Relaxed structures from a DFT study of these cases:
- the reaction Al* + F* + Hdmae(g) → Al(dmae)* + HF(g) (dmae = 2-dimethylaminoethoxide) at a top Al atom (originally bonded to 3 O and 3 F) on fluorinated α-Al2O3(0001), with 15.3 F per nm²
- the reaction Al(dmae)* + 2 F* → Al vacancy + AlF2(dmae)(g) (dmae = 2-dimethylaminoethoxide) at a top Al atom (originally bonded to 3 O and 3 F) on fluorinated α-Al2O3(0001), with 15.3 F per nm²
- the reaction Al* + 3 F* → Al vacancy + AlF3(g) at a top Al atom (originally bonded to 3 O and 3 F) on fluorinated α-Al2O3(0001), with 15.3 F per nm²
- the reaction Al* + 3 F* + Hdmae(g) → Al vacancy + AlF2(dmae)(g) + HF(g) (dmae = 2-dimethylaminoethoxide) at a top Al atom (originally bonded to 3 O and 3 F) on fluorinated α-Al2O3(0001), with 15.3 F per nm²
- a top Al atom (originally bonded to 3 O and 3 F) carrying 1 dmae (the surface has 1 F fewer; dmae = 2-dimethylaminoethoxide) on fluorinated α-Al2O3(0001), with 15.3 F per nm²

They can include metastable forms and reference structures, such as a clean host or a free molecule. Learned potentials proposed many of the starting structures, and made any amorphous part.

A slab (Al42C4F41H10NO43), relaxed in r2SCAN+rVV10 with the first 28 atoms held:
141
Lattice="12.5758 0 0 -6.2879 10.891 0 0 0 25" pbc="T T F"
F 10.91 0.639 6
F 1.387 1.123 6.001
F 3.873 1.349 6.001
F 6.419 2.195 6.001
F 9.472 2.679 6
F -0.618 2.905 6
F 1.928 3.751 6
F 4.981 4.235 6
F 7.466 4.461 6
F -2.563 5.307 6
F 0.489 5.791 6
F 2.975 6.017 6
F 5.521 6.863 6
F -4.002 7.347 6
F -1.516 7.573 6
F 1.03 8.419 6.001
F 4.082 8.903 6
F 6.568 9.129 6
F -3.462 9.975 6
F -0.409 10.459 6
F 2.077 10.684 6
Al 5.391 1.038 6.824
Al 0.899 2.593 6.824
Al 8.984 4.149 6.824
Al 4.492 5.705 6.824
Al 0.001 7.261 6.824
Al -4.491 8.817 6.824
Al 3.594 10.373 6.824
Al 2.692 0.518 7.155
Al 10.782 2.072 7.153
Al 6.289 3.631 7.152
Al 1.798 5.186 7.151
Al -2.695 6.743 7.152
Al 5.391 8.301 7.156
Al 0.9 9.853 7.151
O 4.282 0.077 8.064
O 6.78 0.556 8.065
O 9.606 0.924 8.064
O -0.21 1.632 8.069
O 2.288 2.112 8.065
O 5.117 2.48 8.065
O 7.872 3.188 8.065
O 10.369 3.669 8.063
O 0.624 4.037 8.063
O 3.383 4.743 8.064
O 5.88 5.224 8.068
O 8.704 5.592 8.066
O -1.11 6.3 8.064
O 1.387 6.78 8.063
O 4.217 7.146 8.065
O 6.973 7.858 8.069
O -3.104 8.333 8.063
O -0.278 8.703 8.064
O 2.483 9.411 8.065
O 4.982 9.891 8.073
O -4.772 10.258 8.075
Al -0.003 0.002 8.914
Al 8.09 1.555 8.874
Al 3.596 3.113 8.876
Al -0.896 4.667 8.874
Al 7.184 6.229 8.882
Al 2.698 7.779 8.872
Al -1.8 9.333 8.875
Al 5.395 1.034 9.42
Al 0.899 2.589 9.423
Al 8.982 4.152 9.42
Al 4.496 5.709 9.429
Al -0.001 7.26 9.421
Al -4.502 8.823 9.434
Al 3.604 10.365 9.432
O 8.368 0.109 10.244
O 11.19 0.486 10.243
O 1.115 0.964 10.247
O 3.876 1.671 10.234
O 6.699 2.034 10.243
O 9.195 2.517 10.235
O -0.625 3.237 10.225
O 2.205 3.591 10.241
O 4.706 4.073 10.243
O 7.463 4.776 10.242
O -2.289 5.156 10.237
O 0.213 5.63 10.239
O 2.962 6.325 10.23
O 8.297 7.187 10.246
O -1.518 7.89 10.242
O 1.304 8.259 10.238
O 3.802 8.727 10.243
O -3.17 9.815 10.227
O -0.675 10.295 10.239
O 5.801 6.709 10.251
O 6.558 9.451 10.269
Al 2.708 0.519 11.139
Al 10.785 2.081 11.135
Al 6.288 3.624 11.16
Al 1.792 5.178 11.155
Al -2.696 6.745 11.159
Al 5.388 8.314 11.21
Al 0.904 9.85 11.157
Al 8.089 1.554 11.468
Al 3.594 3.11 11.471
Al -0.903 4.672 11.467
Al 7.186 6.211 11.471
Al 2.69 7.762 11.453
Al -1.789 9.336 11.467
Al 0.011 0.006 11.551
F 7.075 0.393 12.318
F 9.607 1.254 12.311
F -0.468 1.544 12.268
F 2.573 1.951 12.31
F 5.106 2.793 12.311
F 7.6 3.015 12.313
F -1.942 3.524 12.296
F 0.608 4.35 12.308
F 3.101 4.573 12.313
F 6.163 5.053 12.315
F 8.706 5.905 12.309
F -1.384 6.139 12.31
F 1.659 6.617 12.304
F 4.193 7.388 12.291
F 6.705 7.645 12.349
F -2.821 8.187 12.312
F -0.276 9.021 12.31
F 2.214 9.226 12.314
F -4.701 10.538 12.263
F -2.253 10.812 12.297
O 5.254 9.734 12.406
C 4.83 9.733 13.788
H 4.106 10.539 13.904
H 4.323 8.792 13.983
H 6.73 9.107 14.517
N 0.348 0.282 14.66
C 5.99 9.877 14.748
H -4.008 10.379 14.742
H 11.151 1.407 14.784
H 2.165 1.219 15.076
H 0.058 2.299 15.091
C 1.681 0.254 15.235
C -0.443 1.344 15.254
H 5.608 9.668 15.767
H 1.669 0.047 16.319
H -0.584 1.202 16.34

A slab (Al42C4F41H10NO43), relaxed in r2SCAN+rVV10 with the first 28 atoms held:
141
Lattice="12.5758 0 0 -6.2879 10.891 0 0 0 25" pbc="T T F"
F 10.91 0.639 6
F 1.387 1.123 6.001
F 3.873 1.349 6.001
F 6.419 2.195 6.001
F 9.472 2.679 6
F -0.618 2.905 6
F 1.928 3.751 6
F 4.981 4.235 6
F 7.466 4.461 6
F -2.563 5.307 6
F 0.489 5.791 6
F 2.975 6.017 6
F 5.521 6.863 6
F -4.002 7.347 6
F -1.516 7.573 6
F 1.03 8.419 6.001
F 4.082 8.903 6
F 6.568 9.129 6
F -3.462 9.975 6
F -0.409 10.459 6
F 2.077 10.684 6
Al 5.391 1.038 6.824
Al 0.899 2.593 6.824
Al 8.984 4.149 6.824
Al 4.492 5.705 6.824
Al 0.001 7.261 6.824
Al -4.491 8.817 6.824
Al 3.594 10.373 6.824
Al 2.694 0.518 7.155
Al 10.782 2.073 7.154
Al 6.288 3.631 7.152
Al 1.798 5.185 7.153
Al -2.693 6.743 7.152
Al 5.391 8.3 7.152
Al 0.899 9.855 7.151
O 4.28 0.077 8.064
O 6.778 0.557 8.064
O 9.603 0.925 8.064
O -0.21 1.63 8.071
O 2.285 2.11 8.068
O 5.113 2.481 8.065
O 7.872 3.19 8.066
O 10.371 3.668 8.066
O 0.623 4.035 8.065
O 3.383 4.742 8.066
O 5.881 5.225 8.065
O 8.707 5.593 8.066
O -1.109 6.298 8.066
O 1.388 6.779 8.065
O 4.215 7.147 8.064
O 6.975 7.857 8.064
O -3.102 8.336 8.066
O -0.276 8.702 8.064
O 2.482 9.412 8.064
O 4.98 9.892 8.065
O -4.767 10.26 8.071
Al 8.084 1.557 8.877
Al 3.592 3.107 8.881
Al -0.895 4.665 8.879
Al 7.187 6.229 8.875
Al 2.695 7.78 8.876
Al -1.795 9.337 8.875
Al 6.286 10.889 8.896
Al 5.384 1.038 9.428
Al 0.902 2.584 9.434
Al 8.984 4.152 9.422
Al 4.492 5.705 9.422
Al 0.002 7.259 9.422
Al -4.487 8.829 9.433
Al 3.594 10.373 9.422
O 8.362 0.113 10.24
O 11.185 0.481 10.239
O 3.87 1.67 10.245
O 6.696 2.04 10.241
O 9.192 2.518 10.237
O -0.623 3.227 10.24
O 2.207 3.595 10.243
O 4.712 4.077 10.24
O 7.467 4.785 10.242
O -2.287 5.153 10.241
O 0.214 5.628 10.243
O 2.971 6.334 10.239
O 5.8 6.708 10.238
O 8.3 7.191 10.244
O -1.517 7.889 10.24
O 1.308 8.26 10.239
O 3.802 8.737 10.234
O 6.559 9.447 10.239
O -3.172 9.822 10.247
O -0.673 10.293 10.232
O 1.114 0.956 10.263
Al 10.769 2.075 11.15
Al 5.384 8.303 11.148
Al 2.686 0.516 11.22
Al 6.295 3.636 11.159
Al 1.797 5.184 11.161
Al -2.691 6.745 11.159
Al 0.905 9.852 11.155
Al 0.004 0.005 11.506
Al 8.078 1.556 11.47
Al 3.609 3.122 11.468
Al -0.899 4.665 11.474
Al 7.187 6.228 11.468
Al 2.695 7.776 11.47
Al -1.783 9.338 11.459
F 7.055 0.398 12.31
F 9.585 1.246 12.312
F -0.532 1.486 12.301
F 2.615 1.986 12.33
F 5.122 2.812 12.314
F 7.604 3.028 12.309
F -1.942 3.522 12.305
F 0.615 4.356 12.315
F 3.115 4.59 12.307
F 6.165 5.076 12.312
F 8.699 5.926 12.316
F -1.385 6.135 12.312
F 1.666 6.625 12.311
F 4.209 7.46 12.304
F 6.692 7.694 12.311
F -2.81 8.19 12.316
F -0.273 9.015 12.304
F 2.214 9.245 12.308
F 5.219 9.732 12.3
F -2.212 10.82 12.305
O -4.779 10.586 12.401
C -4.626 10.221 13.791
H -4.874 9.163 13.884
H -3.576 10.344 14.047
H 6.018 10.883 14.445
C 0.778 0.13 14.728
N 1.058 1.549 14.749
H -0.957 2.091 14.833
H 3.147 1.36 14.864
H 2.505 2.938 15.302
H 0.185 3.365 15.279
C 2.326 1.864 15.374
C -0.023 2.297 15.359
H -5.399 10.553 15.729
H 2.353 1.58 16.443
H -0.164 2.053 16.428

A slab (Al42C4F41H10NO43), relaxed in r2SCAN+rVV10 with the first 28 atoms held:
141
Lattice="12.5758 0 0 -6.2879 10.891 0 0 0 25" pbc="T T F"
F 10.91 0.639 6
F 1.387 1.123 6.001
F 3.873 1.349 6.001
F 6.419 2.195 6.001
F 9.472 2.679 6
F -0.618 2.905 6
F 1.928 3.751 6
F 4.981 4.235 6
F 7.466 4.461 6
F -2.563 5.307 6
F 0.489 5.791 6
F 2.975 6.017 6
F 5.521 6.863 6
F -4.002 7.347 6
F -1.516 7.573 6
F 1.03 8.419 6.001
F 4.082 8.903 6
F 6.568 9.129 6
F -3.462 9.975 6
F -0.409 10.459 6
F 2.077 10.684 6
Al 5.391 1.038 6.824
Al 0.899 2.593 6.824
Al 8.984 4.149 6.824
Al 4.492 5.705 6.824
Al 0.001 7.261 6.824
Al -4.491 8.817 6.824
Al 3.594 10.373 6.824
Al 2.694 0.519 7.152
Al 10.781 2.074 7.154
Al 6.289 3.63 7.152
Al 1.797 5.186 7.152
Al -2.695 6.742 7.152
Al 5.391 8.299 7.153
Al 0.9 9.854 7.152
O 4.28 0.076 8.065
O 6.779 0.557 8.066
O 9.607 0.924 8.068
O -0.212 1.632 8.069
O 2.286 2.112 8.064
O 5.112 2.48 8.065
O 7.873 3.187 8.067
O 10.37 3.668 8.065
O 0.621 4.036 8.065
O 3.38 4.744 8.066
O 5.879 5.222 8.065
O 8.706 5.591 8.064
O -1.109 6.3 8.064
O 1.389 6.781 8.065
O 4.215 7.147 8.066
O 6.975 7.854 8.065
O -3.103 8.334 8.064
O -0.276 8.704 8.065
O 2.483 9.413 8.065
O 4.982 9.893 8.069
O -4.768 10.257 8.065
Al 0.004 0 8.891
Al 8.089 1.555 8.88
Al 3.59 3.11 8.877
Al -0.898 4.667 8.877
Al 7.188 6.221 8.878
Al 2.696 7.783 8.879
Al -1.797 9.335 8.877
Al 5.39 1.037 9.422
Al 0.889 2.59 9.432
Al 8.986 4.143 9.429
Al 4.49 5.704 9.423
Al 0.002 7.263 9.423
Al -4.492 8.816 9.423
Al 3.6 10.379 9.432
O 8.361 0.114 10.241
O 1.118 0.954 10.234
O 3.869 1.668 10.239
O 6.692 2.041 10.24
O -0.628 3.234 10.246
O 2.2 3.593 10.244
O 4.7 4.073 10.242
O 7.463 4.778 10.242
O -2.289 5.159 10.236
O 0.215 5.633 10.239
O 2.971 6.335 10.24
O 5.8 6.701 10.238
O 8.298 7.184 10.24
O -1.518 7.893 10.24
O 1.308 8.263 10.242
O 3.807 8.74 10.241
O 6.566 9.444 10.241
O -3.18 9.815 10.235
O -0.683 10.297 10.239
O 11.192 0.486 10.258
O 9.199 2.516 10.252
Al 2.695 0.512 11.15
Al 10.793 2.071 11.215
Al 6.281 3.632 11.16
Al 1.795 5.189 11.158
Al -2.696 6.747 11.158
Al 5.394 8.289 11.156
Al 0.9 9.855 11.16
Al 12.574 -0.001 11.495
Al 8.071 1.563 11.467
Al 3.588 3.109 11.471
Al -0.905 4.678 11.462
Al 7.189 6.218 11.472
Al 2.697 7.78 11.473
Al -1.793 9.336 11.471
F 7.045 0.402 12.305
F 9.555 1.253 12.334
F 2.563 1.949 12.31
F 5.099 2.8 12.311
F 7.584 3.026 12.314
F -1.958 3.555 12.318
F 0.607 4.368 12.312
F 3.098 4.574 12.313
F 6.154 5.069 12.31
F 8.704 5.91 12.31
F -1.382 6.146 12.305
F 1.668 6.626 12.31
F 4.209 7.452 12.306
F 6.704 7.68 12.312
F -2.825 8.185 12.309
F -0.28 9.021 12.31
F 2.212 9.249 12.312
F 5.267 9.698 12.313
F -4.752 10.545 12.3
F -2.277 10.806 12.305
O -0.482 1.461 12.384
C -0.237 1.715 13.785
H -0.192 2.791 13.936
H 0.748 1.31 14.015
H 10.97 0.113 14.301
C 11.286 1.094 14.694
H 10.399 1.729 14.712
H -5.405 10.702 15.445
N 11.823 0.994 16.044
H 5.795 9.77 16.067
C 6.373 10.704 16.188
H 10.087 0.111 16.921
C 10.763 0.977 17.037
H 10.17 1.889 16.961
H -5.742 10.7 17.176
H 11.199 0.933 18.035

A molecule (AlC4F2H10NO), relaxed in r2SCAN+rVV10:
19
AlC4F2H10NO
Al 0.604 -1.656 -0.483
F 1.744 -1.492 -1.677
F 1.099 -2.552 0.82
O -1.056 -1.746 -0.959
C -1.76 -0.543 -0.841
C -0.773 0.624 -0.723
N 0.341 0.209 0.181
C 1.508 1.096 0.03
C -0.103 0.186 1.591
H -2.429 -0.568 0.031
H -2.393 -0.371 -1.72
H -1.237 1.546 -0.357
H -0.322 0.817 -1.699
H 2.308 0.746 0.682
H 1.854 1.06 -1
H 1.246 2.123 0.302
H 0.712 -0.177 2.213
H -0.396 1.191 1.909
H -0.947 -0.492 1.7
